Relaxed crystal structures

TiB (Pnma), relaxed in PBE:
{"group": "Pnma", "cell": {"a": 6.112, "b": 3.053, "c": 4.568}, "sites": [["Ti", "4c", 0.1775, 0.25, 0.1224], ["B", "4c", 0.0299, 0.25, 0.5988]]}

TiSi2 (Fddd), relaxed in PBE:
{"group": "Fddd", "origin": 1, "cell": {"a": 8.277, "b": 4.805, "c": 8.557}, "sites": [["Ti", "8a", 0, 0, 0], ["Si", "16e", 0.3368, 0, 0]]}

TiAl3 (I4/mmm), relaxed in PBE:
{"group": "I4/mmm", "cell": {"a": 3.846, "c": 8.621}, "sites": [["Ti", "2a", 0, 0, 0], ["Al", "2b", 0, 0, 0.5], ["Al", "4d", 0, 0.5, 0.25]]}

ScTi2B6 (P6/mmm), relaxed in PBE:
{"group": "P6/mmm", "cell": {"a": 3.06, "c": 10.007}, "sites": [["Sc", "1a", 0, 0, 0], ["Ti", "2e", 0, 0, 0.3402], ["B", "4h", "1/3", "2/3", 0.1789], ["B", "2d", "1/3", "2/3", 0.5]]}

TiB4 (Immm), relaxed in PBE:
{"group": "Immm", "cell": {"a": 5.045, "b": 5.662, "c": 3.008}, "sites": [["Ti", "2a", 0, 0, 0], ["B", "8n", 0.1893, 0.3397, 0]]}

Ti2AlB6 (P6/mmm), relaxed in PBE:
{"group": "P6/mmm", "cell": {"a": 5.233, "c": 3.224}, "sites": [["Al", "1a", 0, 0, 0], ["Ti", "2c", "1/3", "2/3", 0], ["B", "6k", 0.3329, 0, 0.5]]}

LiTi2B6 (P6/mmm), relaxed in PBE:
{"group": "P6/mmm", "cell": {"a": 5.238, "c": 3.234}, "sites": [["Li", "1a", 0, 0, 0], ["Ti", "2c", "1/3", "2/3", 0], ["B", "6k", 0.3341, 0, 0.5]]}

TiB4 (Cmcm), relaxed in PBE:
{"group": "Cmcm", "cell": {"a": 5.232, "b": 3.068, "c": 9.811}, "sites": [["Ti", "4c", 0, 0.0795, 0.25], ["B", "16h", 0.3304, 0.1192, 0.0857]]}

Ti3B8 (C2/m), relaxed in PBE:
{"group": "C2/m", "cell": {"a": 3.048, "b": 5.246, "c": 11.357, "beta": 92.59}, "sites": [["Ti", "2c", 0, 0, 0.5], ["Ti", "4i", 0.9539, 0, 0.2168], ["B", "8j", 0.8944, 0.3307, 0.0743], ["B", "8j", 0.9753, 0.3331, 0.3582]]}

Ti3B4 (Immm), relaxed in PBE:
{"group": "Immm", "cell": {"a": 3.262, "b": 13.746, "c": 3.038}, "sites": [["Ti", "2c", 0.5, 0.5, 0], ["Ti", "4g", 0, 0.1852, 0], ["B", "4g", 0, 0.3683, 0], ["B", "4h", 0, 0.4356, 0.5]]}

Ti2B5 (C2/m), relaxed in PBE:
{"group": "C2/m", "cell": {"a": 3.046, "b": 5.248, "c": 14.567, "beta": 92}, "sites": [["Ti", "4i", 0.9461, 0, 0.169], ["Ti", "4i", 0.981, 0, 0.389], ["B", "8j", 0.8916, 0.3307, 0.0579], ["B", "8j", 0.962, 0.3331, 0.2789], ["B", "4h", 0, 0.3331, 0.5]]}
